Relaxed structures: R-3m Bi2GeTe4(0001) on C2/m As2Te3(001)

9 cells of Bi2GeTe4(0001) on 5 of As2Te3(001), with [10-10] along [1-10]; the film is strained by +4.4% and −3.6% in the plane and +0.4% along its normal. The learned potential PET-MAD placed the film on the substrate, for up to three pairs of terminations. DFT then relaxed up to 6 Å on each side of the interface, with the rest of the substrate held and the rest of the film rigid, and the same atoms of each slab alone.

The interface (60 As, 36 Bi, 18 Ge and 162 Te atoms), relaxed in r2SCAN+rVV10:
276
Lattice="2.0108 7.3267 0 -18.0974 7.3267 0 0 0 71.68" pbc="T T F"
As -14.061 6.978 7.745
As -10.04 6.978 7.745
As -6.018 6.978 7.745
As -1.996 6.978 7.745
As -16.072 14.304 7.745
Te -4.019 2.103 8.592
Te 0.003 2.103 8.592
Te -14.073 9.429 8.592
Te -10.051 9.429 8.592
Te -6.029 9.429 8.592
Te -12.051 5.908 9.182
Te -8.029 5.908 9.182
Te -4.008 5.908 9.182
Te 0.014 5.908 9.182
Te -14.062 13.234 9.182
As -2.014 1.299 10.561
As -16.09 8.626 10.561
As -12.068 8.626 10.561
As -8.047 8.626 10.561
As -4.025 8.626 10.561
Te -6.032 3.805 11.657
Te -2.01 3.805 11.657
Te -16.086 11.132 11.657
Te -12.064 11.132 11.657
Te -8.043 11.132 11.657
Te -0.002 0.297 12.313
Te -14.077 7.623 12.313
Te -10.056 7.623 12.313
Te -6.034 7.623 12.313
Te -2.012 7.623 12.313
As -4.022 2.824 13.41
As 0 2.824 13.41
As -14.076 10.151 13.41
As -10.054 10.151 13.41
As -6.033 10.151 13.41
Te -12.065 5.443 14.869
Te -8.043 5.442 14.869
Te -4.022 5.442 14.869
Te 0 5.442 14.869
Te -14.076 12.769 14.869
Te -2.011 1.92 15.341
Te -16.087 9.246 15.341
Te -12.065 9.246 15.341
Te -8.043 9.246 15.341
Te -4.022 9.246 15.341
As -10.054 4.353 16.367
As -6.032 4.353 16.367
As -2.011 4.353 16.367
As -16.087 11.68 16.367
As -12.065 11.68 16.367
As 0 0.545 17.621
As -14.076 7.871 17.621
As -10.054 7.871 17.621
As -6.032 7.871 17.621
As -2.011 7.871 17.621
Te -4.022 2.978 18.648
Te 0 2.978 18.648
Te -14.076 10.305 18.648
Te -10.054 10.305 18.648
Te -6.032 10.305 18.648
Te -16.087 6.782 19.119
Te -12.065 6.782 19.119
Te -8.043 6.782 19.119
Te -4.022 6.782 19.119
Te 0 6.782 19.119
As -2.011 2.074 20.579
As -16.087 9.4 20.579
As -12.065 9.4 20.579
As -8.043 9.4 20.579
As -4.022 9.4 20.579
Te -10.054 4.606 21.664
Te -6.032 4.606 21.664
Te -2.011 4.606 21.664
Te -16.087 11.932 21.664
Te -12.065 11.932 21.664
Te 0 1.101 22.314
Te -14.076 8.428 22.314
Te -10.054 8.428 22.314
Te -6.032 8.428 22.314
Te -2.011 8.428 22.314
As -8.043 3.634 23.399
As -4.022 3.634 23.399
As 0 3.634 23.399
As -14.076 10.96 23.399
As -10.054 10.96 23.399
Te -12.065 6.252 24.859
Te -8.043 6.252 24.859
Te -4.022 6.252 24.859
Te 0 6.252 24.859
Te -14.076 13.579 24.859
Te -6.032 2.729 25.331
Te -2.011 2.729 25.331
Te -16.087 10.056 25.331
Te -12.065 10.056 25.331
Te -8.043 10.056 25.331
As -10.054 5.162 26.357
As -6.032 5.162 26.357
As -2.011 5.162 26.357
As -16.087 12.489 26.357
As -12.065 12.489 26.357
As 0 1.354 27.611
As -14.076 8.681 27.611
As -10.054 8.681 27.611
As -6.032 8.681 27.611
As -2.011 8.681 27.611
Te -8.043 3.788 28.637
Te -4.022 3.788 28.637
Te 0 3.788 28.637
Te -14.076 11.114 28.637
Te -10.054 11.114 28.637
Te -16.087 7.591 29.109
Te -12.065 7.591 29.109
Te -8.043 7.591 29.109
Te -4.022 7.591 29.109
Te 0 7.591 29.109
As -6.032 2.883 30.569
As -2.011 2.883 30.569
As -16.087 10.21 30.569
As -12.065 10.21 30.569
As -8.043 10.21 30.569
Te -10.026 5.41 31.679
Te -6.005 5.396 31.71
Te -2.009 5.378 31.716
Te -16.097 12.705 31.694
Te -12.059 12.727 31.672
Te -0.01 1.845 32.251
Te -4.026 1.877 32.286
Te -14.074 9.197 32.273
Te -10.04 9.251 32.325
Te -6.021 9.251 32.328
As -4.031 4.34 33.445
As -0.024 4.307 33.413
As -8.039 4.413 33.443
As -14.092 11.682 33.398
As -10.054 11.752 33.419
Te -16.187 7.079 34.617
Te -0.043 7.009 34.681
Te -12.098 7.176 34.682
Te -3.967 7.048 34.798
Te -7.982 7.153 34.783
Te -16.038 10.823 35.333
Te -1.987 3.457 35.364
Te -6.03 3.564 35.423
Te -12.018 10.966 35.387
Te -8.028 11.005 35.441
As -14.126 6.14 36.13
As -16.101 13.309 36.132
As -1.964 5.928 36.221
As -10.066 6.168 36.213
As -5.999 6.036 36.268
Te -4.969 8.71 38.818
Te -9.231 9.493 38.819
Te 0.39 3.834 38.857
Te -3.859 4.628 38.854
Te -8.101 5.405 38.873
Te -12.318 6.229 38.912
Te -16.544 7.128 38.921
Te -0.698 7.946 38.862
Te -13.476 10.327 38.853
Bi -1.959 3.003 40.61
Bi -6.219 3.77 40.602
Bi -10.475 4.569 40.612
Bi 1.121 6.261 40.597
Bi -3.119 7.063 40.564
Bi -7.349 7.864 40.557
Bi -11.574 8.698 40.591
Bi -15.809 9.54 40.626
Bi -12.721 12.746 40.622
Te -0.158 1.328 42.697
Te -4.388 2.13 42.688
Te -1.245 5.415 42.687
Te -5.495 6.203 42.671
Te -9.749 7.003 42.673
Te -14.002 7.83 42.688
Te -6.611 10.25 42.685
Te -10.862 11.075 42.687
Te -15.103 11.931 42.7
Ge 0.617 3.748 44.332
Ge -3.628 4.562 44.332
Ge -7.873 5.376 44.332
Ge -12.118 6.19 44.332
Ge -16.363 7.004 44.332
Ge -0.5 7.818 44.332
Ge -4.745 8.632 44.332
Ge -8.99 9.446 44.332
Ge -13.235 10.261 44.332
Te -1.822 2.918 45.983
Te -6.067 3.732 45.983
Te -10.312 4.547 45.983
Te 1.306 6.175 45.983
Te -2.939 6.989 45.983
Te -7.184 7.803 45.983
Te -11.429 8.617 45.983
Te -15.674 9.431 45.983
Te -12.546 12.687 45.983
Bi -0.008 1.291 48.077
Bi -4.253 2.105 48.077
Bi -1.125 5.361 48.077
Bi -5.37 6.176 48.077
Bi -9.615 6.989 48.077
Bi -13.86 7.804 48.077
Bi -6.487 10.246 48.077
Bi -10.732 11.06 48.077
Bi -14.977 11.874 48.077
Te 0.71 3.707 49.811
Te -3.535 4.521 49.811
Te -7.78 5.335 49.811
Te -12.025 6.149 49.811
Te -16.27 6.963 49.811
Te -0.407 7.777 49.811
Te -4.652 8.591 49.811
Te -8.897 9.405 49.811
Te -13.142 10.219 49.811
Te -1.944 2.971 53.001
Te -6.189 3.786 53.001
Te -10.434 4.6 53.001
Te 1.184 6.228 53.001
Te -3.061 7.042 53.001
Te -7.306 7.856 53.001
Te -11.551 8.67 53.001
Te -15.796 9.484 53.001
Te -12.668 12.74 53.001
Bi -0.103 1.32 54.735
Bi -4.348 2.134 54.735
Bi -1.22 5.39 54.735
Bi -5.465 6.204 54.735
Bi -9.71 7.018 54.735
Bi -13.955 7.832 54.735
Bi -6.582 10.274 54.735
Bi -10.827 11.089 54.735
Bi -15.072 11.903 54.735
Te 0.587 3.757 56.828
Te -3.658 4.571 56.828
Te -7.903 5.385 56.828
Te -12.148 6.199 56.828
Te -16.393 7.013 56.828
Te -0.53 7.827 56.828
Te -4.775 8.641 56.828
Te -9.02 9.456 56.828
Te -13.265 10.27 56.828
Ge -1.841 2.934 58.475
Ge -6.086 3.748 58.475
Ge -10.331 4.562 58.475
Ge 1.287 6.19 58.475
Ge -2.958 7.004 58.475
Ge -7.203 7.818 58.475
Ge -11.448 8.632 58.475
Ge -15.693 9.446 58.475
Ge -12.565 12.703 58.475
Te 0.018 1.267 60.108
Te -4.227 2.081 60.108
Te -1.099 5.337 60.108
Te -5.344 6.151 60.108
Te -9.589 6.965 60.108
Te -13.834 7.779 60.108
Te -6.461 10.222 60.108
Te -10.706 11.036 60.108
Te -14.951 11.85 60.108
Bi 0.763 3.683 62.208
Bi -3.482 4.498 62.208
Bi -7.728 5.312 62.208
Bi -11.973 6.126 62.208
Bi -16.218 6.94 62.208
Bi -0.354 7.754 62.208
Bi -4.599 8.568 62.208
Bi -8.845 9.382 62.208
Bi -13.09 10.196 62.208
Te -1.628 2.829 63.935
Te -5.873 3.644 63.935
Te -10.118 4.458 63.935
Te 1.5 6.086 63.935
Te -2.745 6.9 63.935
Te -6.99 7.714 63.935
Te -11.235 8.528 63.935
Te -15.48 9.342 63.935
Te -12.353 12.598 63.935

The strained slab of R-3m Bi2GeTe4(0001) alone (36 Bi, 18 Ge and 72 Te atoms), relaxed in r2SCAN+rVV10:
126
Lattice="2.0108 7.3267 0 -18.0974 7.3267 0 0 0 38.4" pbc="T T F"
Te 0.399 3.831 6.669
Te -3.844 4.644 6.67
Te -8.089 5.46 6.671
Te -12.335 6.273 6.67
Te -16.583 7.087 6.671
Te -0.72 7.902 6.67
Te -4.964 8.717 6.669
Te -9.207 9.529 6.67
Te -13.452 10.343 6.669
Bi -1.987 2.981 8.398
Bi -6.231 3.796 8.398
Bi -10.477 4.611 8.397
Bi 1.138 6.238 8.399
Bi -3.106 7.052 8.398
Bi -7.35 7.867 8.4
Bi -11.596 8.68 8.399
Bi -15.841 9.494 8.398
Bi -12.713 12.751 8.398
Te -0.134 1.324 10.497
Te -4.38 2.138 10.496
Te -1.253 5.394 10.496
Te -5.497 6.208 10.496
Te -9.742 7.022 10.497
Te -13.987 7.836 10.497
Te -6.614 10.28 10.496
Te -10.858 11.094 10.495
Te -15.104 11.906 10.496
Ge 0.623 3.731 12.128
Ge -3.623 4.545 12.128
Ge -7.868 5.359 12.128
Ge -12.113 6.173 12.128
Ge -16.358 6.988 12.128
Ge -0.495 7.802 12.128
Ge -4.74 8.616 12.128
Ge -8.985 9.43 12.128
Ge -13.23 10.244 12.128
Te -1.816 2.902 13.779
Te -6.061 3.716 13.779
Te -10.306 4.53 13.779
Te 1.312 6.158 13.779
Te -2.933 6.972 13.779
Te -7.178 7.786 13.779
Te -11.424 8.6 13.779
Te -15.668 9.414 13.779
Te -12.541 12.671 13.779
Bi -0.002 1.274 15.873
Bi -4.247 2.088 15.873
Bi -1.119 5.345 15.873
Bi -5.364 6.159 15.873
Bi -9.609 6.973 15.873
Bi -13.854 7.787 15.873
Bi -6.481 10.229 15.873
Bi -10.726 11.043 15.873
Bi -14.972 11.857 15.873
Te 0.716 3.69 17.607
Te -3.529 4.504 17.607
Te -7.774 5.318 17.607
Te -12.019 6.132 17.607
Te -16.264 6.947 17.607
Te -0.401 7.761 17.607
Te -4.646 8.575 17.607
Te -8.891 9.389 17.607
Te -13.136 10.203 17.607
Te -1.938 2.955 20.797
Te -6.183 3.769 20.797
Te -10.428 4.583 20.797
Te 1.19 6.211 20.797
Te -3.055 7.025 20.797
Te -7.301 7.839 20.797
Te -11.546 8.653 20.797
Te -15.791 9.467 20.797
Te -12.663 12.724 20.797
Bi -0.097 1.303 22.532
Bi -4.342 2.117 22.532
Bi -1.214 5.373 22.532
Bi -5.459 6.188 22.532
Bi -9.704 7.002 22.532
Bi -13.949 7.816 22.532
Bi -6.576 10.258 22.532
Bi -10.821 11.072 22.532
Bi -15.067 11.886 22.532
Te 0.592 3.74 24.624
Te -3.653 4.554 24.624
Te -7.898 5.369 24.624
Te -12.143 6.183 24.624
Te -16.388 6.997 24.624
Te -0.525 7.811 24.624
Te -4.77 8.625 24.624
Te -9.015 9.439 24.624
Te -13.26 10.253 24.624
Ge -1.835 2.917 26.272
Ge -6.08 3.731 26.272
Ge -10.325 4.545 26.272
Ge 1.293 6.173 26.272
Ge -2.952 6.988 26.272
Ge -7.197 7.802 26.272
Ge -11.442 8.616 26.272
Ge -15.688 9.43 26.272
Ge -12.56 12.686 26.272
Te 0.024 1.25 27.904
Te -4.221 2.064 27.904
Te -1.094 5.321 27.904
Te -5.339 6.135 27.904
Te -9.584 6.949 27.904
Te -13.829 7.763 27.904
Te -6.456 10.205 27.904
Te -10.701 11.019 27.904
Te -14.946 11.833 27.904
Bi 0.768 3.667 30.004
Bi -3.477 4.481 30.004
Bi -7.722 5.295 30.004
Bi -11.967 6.109 30.004
Bi -16.212 6.923 30.004
Bi -0.349 7.737 30.004
Bi -4.594 8.551 30.004
Bi -8.839 9.365 30.004
Bi -13.084 10.18 30.004
Te -1.623 2.813 31.731
Te -5.868 3.627 31.731
Te -10.113 4.441 31.731
Te 1.505 6.069 31.731
Te -2.74 6.883 31.731
Te -6.985 7.697 31.731
Te -11.23 8.511 31.731
Te -15.475 9.325 31.731
Te -12.347 12.582 31.731
